Relaxed structures from a DFT study of F on O's site in amorphous InGaZnO4 (cooled at 270 K/ps)

They can include metastable forms and reference structures, such as a clean host or a free molecule. Learned potentials proposed many of the starting structures, and made any amorphous part.

A periodic cell (FGa24In24O95Zn24, charge +1), relaxed in r2SCAN:
168
Lattice="13.0612 0 0 0 13.0612 0 0 0 13.0612" pbc="T T T"
In 2.171 12.208 0.025
O 2.208 4.276 0.136
Ga 1.304 2.591 0.21
O 10.673 0.008 0.348
O 9.561 6.037 0.281
O 12.587 1.892 0.532
Ga 6.533 3.934 0.536
In 7.596 7.012 0.529
O 10.734 10.094 0.526
O 3.59 10.86 0.633
Ga 11.738 11.589 0.642
O 8.525 8.873 0.849
In 11.492 6.126 1.071
O 5.771 8.401 1.129
O 7.745 12.137 1.225
In 6.927 10.203 1.579
O 7.902 3.858 1.783
O 5.173 4.043 1.757
O 11.847 7.969 1.833
Ga 11.522 1.038 1.872
In 5.692 0.016 1.954
O 1.721 2.696 2.1
O 2.152 12.653 2.063
In 3.178 4.401 2.159
O 11.414 4.434 2.191
In 10.04 9.12 2.309
O 12.09 12.292 2.363
O 9.832 1.588 2.548
Zn 9.65 3.633 2.517
O 3.419 8.395 2.462
Zn 8.609 0.038 2.613
O 4.342 1.436 2.63
O 6.953 6.653 2.596
O 1.43 5.414 2.748
Ga 5.163 7.588 2.744
O 1.141 10.121 2.749
In 3.373 10.506 2.703
O 5.397 11.154 2.668
Ga 2.57 1.23 2.789
Zn 6.666 4.785 2.999
Ga 12.93 8.859 3.028
In 0.099 3.805 3.125
O 8.218 10.022 3.295
O 4.233 6.101 3.43
O 6.945 0.71 3.503
O 12.322 1.83 3.46
In 0.809 12.009 3.541
In 2.311 7.048 3.811
O 9.553 7.783 3.939
Zn 7.698 7.995 3.917
O 11.47 9.749 3.874
Zn 4.928 2.538 4.127
O 5.85 8.53 4.203
O 0.427 7.693 4.292
O 9.412 12.529 4.349
O 1.717 0.848 4.394
O 3.323 3.647 4.365
Zn 11.069 11.583 4.466
O 9.675 3.656 4.64
O 2.923 11.406 4.606
In 9.801 1.512 4.732
O 6.229 4.018 4.712
Ga 13.041 1.49 5.217
In 8.08 10.901 5.179
O 12.649 12.537 5.18
Ga 6.573 0.631 5.305
O 0.082 3.575 5.262
Ga 10.449 8.711 5.251
In 4.616 5.271 5.382
O 4.832 1.169 5.563
Zn 7.968 3.76 5.616
O 2.515 5.886 5.734
O 2.801 8.509 5.663
O 7.996 1.716 5.935
Zn 11.224 3.835 5.919
O 9.979 10.384 5.942
In 3.021 0.214 6.016
Ga 5.657 8.636 6.023
In 2.063 3.79 6.096
Zn 12.979 8.022 6.078
Ga 3.034 10.262 6.06
O 11.323 1.73 6.188
O 11.17 7.418 6.248
O 6.833 12.128 6.242
O 7.464 9.084 6.341
O 5.367 6.896 6.567
O 1.533 1.665 6.735
O 4.743 10.08 6.734
Zn 0.006 11.639 6.837
Ga 2.459 7.25 6.946
O 12.565 9.787 6.987
O 1.972 11.486 7.043
O 4.141 4.126 7.154
O 7.708 4.487 7.386
O 10.689 4.633 7.594
O 0.826 7.357 7.691
Zn 10.334 11.183 7.722
Zn 5.636 11.521 7.692
Zn 5.964 3.819 7.825
Zn 7.984 1.292 7.879
Zn 10.751 6.637 7.895
O 4.028 12.818 7.992
Ga 8.083 8.748 8.069
O 1.428 4.115 8.152
O 11.858 12.351 8.175
In 10.999 1.24 8.301
O 6.247 1.979 8.291
O 9.203 12.92 8.349
Zn 5.781 6.664 8.436
O 8.989 7.205 8.434
F 3.496 6.814 8.477
Ga 1.261 2.117 8.554
Ga 9.104 4.296 8.569
Zn 12.534 4.486 8.744
In 0.407 9.186 8.699
O 9.054 10.135 8.725
Ga 4.686 1.282 8.808
O 12.532 2.56 8.763
O 9.306 2.469 8.931
O 6.475 8.369 9.028
O 2.517 9.384 9.011
In 3.28 4.559 9.125
In 2.441 11.601 9.133
O 3.19 2.4 9.305
O 5.417 5.032 9.429
O 1.377 0.477 9.511
O 11.757 6.062 9.523
O 6.222 11.497 9.525
In 8.258 11.728 9.837
Zn 12.689 12.664 10.02
O 0.511 10.935 10.052
O 8.621 5.027 10.272
Zn 8.958 7.039 10.345
In 2.724 7.795 10.412
O 4.969 0.87 10.589
O 2.191 5.744 10.574
O 0.133 8.4 10.628
O 11.388 0.875 10.659
Zn 2.839 1.108 10.848
Zn 9.405 1.736 10.783
Zn 6.667 4.771 10.853
Ga 6.231 8.676 10.855
Ga 11.973 7.085 11.004
O 3.082 11.959 11.094
O 8.025 0.47 11.248
O 4.628 7.813 11.262
O 10.421 7.992 11.339
In 5.136 11.844 11.35
O 0.424 3.257 11.557
O 7.799 8.014 11.56
Ga 0.737 9.889 11.617
O 8.996 10.921 11.588
Ga 6.389 1.29 11.73
Ga 11.928 2.222 11.856
O 10.272 3.013 11.919
Ga 1.132 4.991 11.895
O 6.701 3.029 11.987
Zn 9.47 4.672 12.068
O 2.197 8.906 12.132
O 5.873 10.078 12.052
Ga 9.475 9.302 12.277
O 12.708 6.044 12.375
O 2.269 1.171 12.636
O 6.629 5.507 12.626
O 0.281 11.245 12.79
Zn 8.951 12.45 12.788
O 5.588 0.169 12.949
In 4.126 8.998 13.007

A periodic cell (FGa24In24O95Zn24, charge +1), relaxed in HSE06:
168
Lattice="13.0612 0 0 0 13.0612 0 0 0 13.0612" pbc="T T T"
In 2.165 12.215 0.024
O 2.195 4.285 0.144
Ga 1.299 2.597 0.21
O 9.56 6.03 0.288
O 10.672 13.052 0.36
O 12.581 1.897 0.535
Ga 6.531 3.94 0.542
In 7.6 7.018 0.527
O 10.727 10.089 0.541
O 3.532 10.837 0.649
Ga 11.741 11.58 0.648
O 8.516 8.874 0.863
In 11.486 6.127 1.063
O 5.744 8.446 1.14
O 7.744 12.111 1.243
O 5.152 4.059 1.737
In 6.93 10.199 1.652
O 7.888 3.861 1.796
O 11.844 7.954 1.846
In 5.679 0.011 1.945
Ga 11.525 1.033 1.871
O 1.726 2.704 2.097
O 2.133 12.672 2.051
In 3.171 4.405 2.159
O 11.422 4.451 2.198
In 10.042 9.1 2.308
O 12.092 12.291 2.363
Zn 9.648 3.634 2.527
O 3.402 8.394 2.528
Zn 8.602 0.044 2.619
O 4.339 1.433 2.62
O 9.843 1.585 2.564
O 6.933 6.667 2.572
O 5.367 11.162 2.649
Ga 5.146 7.603 2.749
In 3.354 10.49 2.707
Ga 2.568 1.235 2.783
O 1.439 5.406 2.767
O 1.123 10.132 2.756
Zn 6.63 4.798 2.987
Ga 12.927 8.858 3.032
In 0.1 3.807 3.12
O 8.231 10.014 3.322
O 12.344 1.832 3.443
O 4.236 6.102 3.437
O 6.93 0.696 3.488
In 0.813 12.019 3.528
In 2.307 7.036 3.827
O 9.553 7.775 3.935
Zn 7.698 7.969 3.91
O 11.457 9.741 3.864
Zn 4.911 2.531 4.135
O 5.861 8.532 4.203
O 0.442 7.715 4.303
O 1.725 0.842 4.39
O 3.32 3.651 4.372
O 9.415 12.53 4.355
Zn 11.077 11.584 4.451
O 9.669 3.641 4.647
O 2.923 11.398 4.605
In 9.791 1.507 4.738
O 6.218 4.027 4.707
Ga 13.044 1.49 5.195
Ga 10.444 8.709 5.239
In 8.104 10.894 5.196
O 12.664 12.531 5.17
Ga 6.571 0.614 5.288
O 0.089 3.567 5.25
In 4.61 5.271 5.381
O 4.829 1.14 5.547
Zn 7.953 3.752 5.612
O 2.513 5.885 5.736
O 2.793 8.512 5.69
O 7.987 1.701 5.921
Zn 11.222 3.826 5.915
O 9.992 10.38 5.942
In 3.02 0.21 6.012
Ga 5.669 8.635 6.019
In 2.062 3.792 6.089
Zn 12.979 8.048 6.091
Ga 3.044 10.261 6.059
O 11.324 1.722 6.17
O 6.839 12.116 6.217
O 11.172 7.44 6.251
O 7.471 9.084 6.348
O 5.38 6.893 6.548
O 1.553 1.669 6.721
O 4.751 10.075 6.728
Zn 0.021 11.644 6.836
Ga 2.452 7.243 6.948
O 12.576 9.8 7.029
O 4.141 4.139 7.149
O 1.991 11.483 7.05
O 7.71 4.47 7.39
O 10.69 4.633 7.595
O 0.83 7.37 7.698
Zn 10.353 11.174 7.731
Zn 5.638 11.529 7.676
Zn 5.96 3.806 7.833
Zn 7.991 1.295 7.874
Zn 10.748 6.635 7.889
O 4.027 12.821 7.995
O 1.44 4.109 8.141
Ga 8.087 8.75 8.075
O 11.864 12.367 8.169
In 11.009 1.244 8.288
O 6.242 1.965 8.279
Zn 5.782 6.655 8.415
O 8.996 7.217 8.444
O 9.214 12.926 8.366
Ga 1.273 2.116 8.533
F 3.495 6.814 8.467
Ga 9.107 4.29 8.569
O 12.543 2.553 8.736
Zn 12.536 4.483 8.745
In 0.433 9.187 8.715
O 9.049 10.144 8.722
Ga 4.689 1.277 8.815
O 9.323 2.466 8.92
O 6.482 8.355 9.028
O 2.524 9.382 9.05
In 3.281 4.551 9.117
In 2.442 11.604 9.139
O 3.2 2.404 9.3
O 5.409 5.029 9.426
O 1.393 0.484 9.497
O 11.761 6.067 9.528
O 6.249 11.557 9.504
In 8.272 11.732 9.838
Zn 12.704 12.68 10.005
O 0.533 10.946 10.056
O 8.615 5.023 10.266
Zn 8.954 7.04 10.353
In 2.745 7.78 10.42
O 4.976 0.889 10.598
O 2.197 5.739 10.569
O 0.096 8.431 10.633
O 11.406 0.892 10.661
Zn 2.839 1.114 10.846
Zn 9.432 1.721 10.773
Ga 6.22 8.646 10.847
Zn 6.652 4.762 10.859
Ga 11.968 7.094 11.004
O 3.094 11.971 11.091
O 8.035 0.474 11.26
O 4.63 7.776 11.275
In 5.147 11.867 11.307
O 10.409 7.982 11.362
O 0.412 3.277 11.573
O 7.787 8.014 11.57
Ga 0.75 9.892 11.614
O 8.994 10.913 11.584
Ga 6.402 1.287 11.74
Ga 11.924 2.235 11.866
O 10.269 3.013 11.922
Ga 1.132 5.002 11.901
O 6.679 3.026 12.004
O 5.811 10.075 11.969
Zn 9.452 4.667 12.066
O 2.203 8.893 12.116
Ga 9.472 9.303 12.289
O 12.709 6.06 12.377
O 2.244 1.17 12.626
O 6.657 5.504 12.63
O 0.285 11.239 12.792
Zn 8.944 12.43 12.8
O 5.609 0.146 12.941
In 4.138 9.033 12.968

A periodic cell (FGa24In24O95Zn24, charge -1), relaxed in r2SCAN:
168
Lattice="13.0612 0 0 0 13.0612 0 0 0 13.0612" pbc="T T T"
In 2.234 12.018 0.011
O 2.058 4.148 0.235
O 9.505 6.006 0.177
Ga 1.254 2.432 0.267
O 10.538 0.011 0.393
In 7.562 7.002 0.442
O 10.758 10.072 0.504
O 12.526 1.799 0.563
Ga 6.486 3.93 0.55
Ga 11.677 11.636 0.608
O 8.533 8.843 0.819
O 4.006 11.205 0.905
In 11.452 6.069 0.978
O 5.74 8.518 1.113
O 7.712 12.033 1.244
O 7.904 3.966 1.728
O 5.149 3.864 1.81
O 11.859 7.888 1.761
In 6.956 10.151 1.764
Ga 11.439 0.995 1.906
In 5.536 12.879 1.865
O 1.884 12.632 1.982
O 11.375 4.403 2.131
O 1.636 2.658 2.165
In 3.121 4.41 2.174
In 10.062 9.036 2.25
O 11.985 12.239 2.394
O 9.746 1.599 2.543
Zn 9.615 3.627 2.528
O 6.919 6.645 2.466
Zn 8.487 0.086 2.584
O 4.215 1.255 2.575
O 3.428 8.418 2.556
O 1.131 10.067 2.634
Ga 2.443 1.13 2.733
Ga 5.131 7.565 2.67
O 1.388 5.421 2.808
Ga 12.948 8.803 2.95
In 3.496 10.471 2.885
Zn 6.641 4.808 2.983
O 5.552 11.108 3.031
In 0.045 3.804 3.118
O 6.818 0.79 3.37
O 4.227 6.064 3.379
O 8.308 9.897 3.369
O 12.198 1.825 3.493
In 0.793 11.88 3.582
O 11.466 9.683 3.782
Zn 4.917 2.487 3.928
In 2.302 7.082 3.857
O 9.589 7.615 3.856
Zn 7.736 7.885 3.898
O 5.899 8.33 4.205
O 0.4 7.725 4.304
Zn 11.027 11.553 4.308
O 9.357 12.506 4.302
O 1.637 0.814 4.377
O 3.338 3.625 4.353
O 9.685 3.651 4.627
O 2.794 11.347 4.647
In 9.822 1.484 4.718
O 6.231 4.057 4.687
Ga 10.49 8.601 5.126
Ga 6.571 0.627 5.191
Ga 13.019 1.452 5.199
O 0.048 3.587 5.24
In 8.13 10.864 5.229
O 12.571 12.469 5.162
In 4.584 5.238 5.343
O 4.84 1.194 5.466
Zn 7.96 3.747 5.58
O 2.821 8.577 5.602
O 2.531 5.901 5.714
In 3.031 0.281 5.936
O 7.983 1.729 5.851
Zn 11.22 3.823 5.918
O 10.029 10.244 5.881
Ga 5.581 8.705 5.967
In 2.02 3.832 6.078
Zn 0.015 8.062 6.137
O 11.322 1.707 6.187
O 11.263 7.414 6.21
O 6.91 12.184 6.189
O 7.418 9.035 6.336
Ga 2.941 10.283 6.331
O 4.808 10.268 6.51
O 1.534 1.748 6.703
O 4.964 7.067 6.662
Ga 2.778 7.292 6.939
Zn 13.05 11.658 6.867
O 1.895 11.842 6.947
O 4.135 4.187 7.172
O 7.737 4.555 7.322
O 12.572 9.767 7.251
O 10.71 4.691 7.57
O 1.049 7.375 7.606
Zn 5.67 11.606 7.611
Zn 10.75 10.6 7.723
Zn 7.94 1.372 7.832
Zn 5.981 3.984 7.832
Zn 10.807 6.697 7.87
Ga 8.069 8.719 8.049
O 4.101 12.918 7.952
O 6.236 2.122 8.215
O 1.384 4.133 8.158
O 2.715 9.772 8.242
O 11.809 12.259 8.229
In 10.976 1.152 8.279
O 9.148 13.056 8.342
O 9.03 7.207 8.421
Ga 1.225 2.14 8.536
Ga 9.114 4.349 8.521
Zn 5.465 6.855 8.578
O 9.136 10.082 8.644
O 12.474 2.544 8.719
Zn 12.494 4.476 8.705
F 3.39 6.802 8.68
Ga 4.701 1.397 8.779
In 0.812 9.058 8.78
O 9.316 2.542 8.887
O 6.471 8.426 9.037
In 2.493 11.775 9.03
In 3.242 4.59 9.125
O 3.165 2.409 9.304
O 6.346 11.602 9.405
O 1.333 0.529 9.522
O 5.426 5.11 9.462
O 11.857 6.146 9.466
In 8.392 11.726 9.719
O 0.696 10.902 9.952
Zn 12.715 12.584 10.031
O 8.647 5.057 10.258
Zn 9.02 7.059 10.333
O 11.365 0.784 10.646
O 5.083 1.031 10.552
Zn 9.429 1.706 10.677
O 0.252 8.445 10.749
Zn 6.731 4.793 10.824
Zn 2.817 1.135 10.873
O 2.488 5.392 10.882
Ga 6.228 8.704 10.864
Ga 12.065 7.133 10.978
O 3.205 12.093 11.005
O 8.069 0.467 11.229
In 5.263 11.998 11.193
O 4.639 7.88 11.348
O 10.471 7.998 11.331
O 7.793 7.976 11.536
O 9.015 10.903 11.524
O 0.392 3.089 11.55
Ga 0.683 10.016 11.608
Ga 6.497 1.374 11.709
Ga 11.896 2.086 11.871
O 10.273 2.939 11.895
Ga 1.072 4.804 11.885
O 5.867 10.188 11.915
O 6.856 3.11 11.992
Zn 9.508 4.592 12.021
O 12.673 5.936 12.294
Ga 9.515 9.316 12.27
In 3.91 6.184 12.45
O 0.071 11.524 12.54
O 6.306 5.55 12.621
O 2.187 9.85 12.573
O 2.274 1.063 12.676
Zn 8.85 12.411 12.765
O 5.714 0.236 12.895
In 4.152 9.296 12.93

A periodic cell (FGa24In24O95Zn24, charge -1), relaxed in HSE06:
168
Lattice="13.0612 0 0 0 13.0612 0 0 0 13.0612" pbc="T T T"
In 2.223 12.017 0.016
O 2.027 4.151 0.245
O 9.522 5.991 0.18
Ga 1.245 2.432 0.267
In 7.59 6.99 0.449
O 10.546 13.057 0.402
O 10.738 10.069 0.521
O 12.519 1.809 0.559
Ga 6.491 3.939 0.555
Ga 11.677 11.621 0.62
O 8.531 8.829 0.834
O 3.969 11.202 0.924
In 11.459 6.07 0.974
O 5.718 8.559 1.136
O 7.718 12.017 1.25
O 7.892 3.967 1.749
O 5.133 3.88 1.791
O 11.854 7.878 1.77
In 6.96 10.152 1.789
Ga 11.447 0.99 1.902
In 5.532 12.882 1.867
O 1.853 12.661 1.967
O 11.389 4.424 2.143
O 1.65 2.667 2.162
In 3.121 4.421 2.163
In 10.06 9.02 2.254
O 11.985 12.237 2.397
Zn 9.62 3.626 2.534
O 6.907 6.657 2.454
Zn 8.491 0.077 2.588
O 4.215 1.25 2.579
O 9.76 1.591 2.559
O 3.418 8.415 2.602
O 1.117 10.072 2.627
Ga 2.443 1.135 2.728
Ga 5.124 7.575 2.677
O 1.404 5.415 2.822
Ga 12.945 8.805 2.948
In 3.506 10.457 2.892
Zn 6.601 4.816 2.975
O 5.543 11.117 3.012
In 0.058 3.807 3.11
O 6.818 0.769 3.368
O 4.232 6.066 3.39
O 8.308 9.893 3.379
O 12.228 1.832 3.463
In 0.81 11.879 3.569
O 11.455 9.676 3.774
In 2.302 7.072 3.869
O 9.587 7.617 3.859
Zn 7.732 7.876 3.888
Zn 4.89 2.481 3.953
O 5.9 8.335 4.21
O 0.415 7.739 4.3
Zn 11.041 11.561 4.277
O 9.363 12.503 4.31
O 1.649 0.814 4.376
O 3.334 3.635 4.366
O 9.674 3.634 4.633
O 2.793 11.336 4.637
In 9.798 1.477 4.722
O 6.217 4.072 4.691
Ga 10.491 8.6 5.12
O 12.591 12.466 5.139
Ga 6.569 0.604 5.182
Ga 13.017 1.449 5.162
O 0.054 3.576 5.226
In 8.149 10.853 5.235
In 4.572 5.239 5.348
O 4.838 1.162 5.46
Zn 7.942 3.74 5.579
O 2.803 8.578 5.628
O 2.524 5.9 5.72
O 7.972 1.714 5.849
In 3.026 0.283 5.937
Zn 11.219 3.812 5.906
O 10.031 10.234 5.881
Ga 5.586 8.7 5.97
In 2.017 3.832 6.075
Zn 0.023 8.064 6.139
O 11.318 1.694 6.158
O 11.269 7.431 6.211
O 6.916 12.163 6.17
O 7.416 9.038 6.348
Ga 2.946 10.283 6.336
O 4.807 10.255 6.52
O 1.562 1.758 6.694
O 4.967 7.065 6.655
Ga 2.766 7.286 6.945
Zn -0.001 11.664 6.852
O 1.909 11.846 6.938
O 4.133 4.205 7.176
O 7.737 4.54 7.327
O 12.581 9.779 7.258
O 10.711 4.688 7.563
O 1.048 7.392 7.62
Zn 5.671 11.607 7.604
Zn 10.755 10.602 7.719
Zn 7.945 1.382 7.837
Zn 5.975 3.973 7.845
Zn 10.805 6.69 7.862
O 4.101 12.918 7.961
Ga 8.069 8.725 8.056
O 6.227 2.111 8.215
O 1.394 4.127 8.152
O 11.808 12.278 8.203
In 10.98 1.159 8.258
O 2.708 9.797 8.256
O 9.152 0.015 8.392
O 9.039 7.224 8.426
Ga 1.236 2.14 8.517
Ga 9.117 4.347 8.516
Zn 5.464 6.851 8.57
O 9.129 10.097 8.636
O 12.483 2.534 8.683
Zn 12.499 4.472 8.7
F 3.391 6.804 8.676
Ga 4.703 1.389 8.794
In 0.817 9.077 8.776
O 9.332 2.546 8.877
In 2.493 11.784 9.028
In 3.243 4.582 9.127
O 6.484 8.41 9.055
O 3.175 2.411 9.307
O 6.356 11.624 9.402
O 1.343 0.535 9.501
O 5.423 5.106 9.463
O 11.852 6.139 9.472
In 8.39 11.721 9.727
O 0.696 10.917 9.953
Zn 12.718 12.6 9.996
O 8.643 5.058 10.249
Zn 9.02 7.065 10.335
O 11.38 0.796 10.639
O 5.092 1.031 10.563
Zn 9.444 1.683 10.662
O 0.236 8.465 10.73
Zn 6.723 4.785 10.832
Zn 2.811 1.131 10.872
O 2.483 5.377 10.877
Ga 6.229 8.693 10.877
Ga 12.067 7.14 10.971
O 3.208 12.101 10.997
O 8.07 0.47 11.248
In 5.258 12.005 11.172
O 10.473 7.995 11.342
O 4.646 7.88 11.38
O 0.377 3.103 11.549
O 9.018 10.893 11.52
O 7.8 7.986 11.55
Ga 0.693 10.02 11.599
Ga 6.498 1.362 11.729
Ga 11.892 2.095 11.871
O 10.268 2.933 11.887
Ga 1.067 4.807 11.885
O 5.847 10.198 11.882
O 6.824 3.1 12.008
Zn 9.51 4.59 11.999
O 12.678 5.954 12.295
Ga 9.508 9.309 12.278
In 3.885 6.197 12.467
O 2.208 9.855 12.539
O 6.357 5.552 12.628
O 0.077 11.491 12.571
O 2.248 1.058 12.667
Zn 8.855 12.397 12.769
O 5.715 0.21 12.899
In 4.164 9.326 12.918
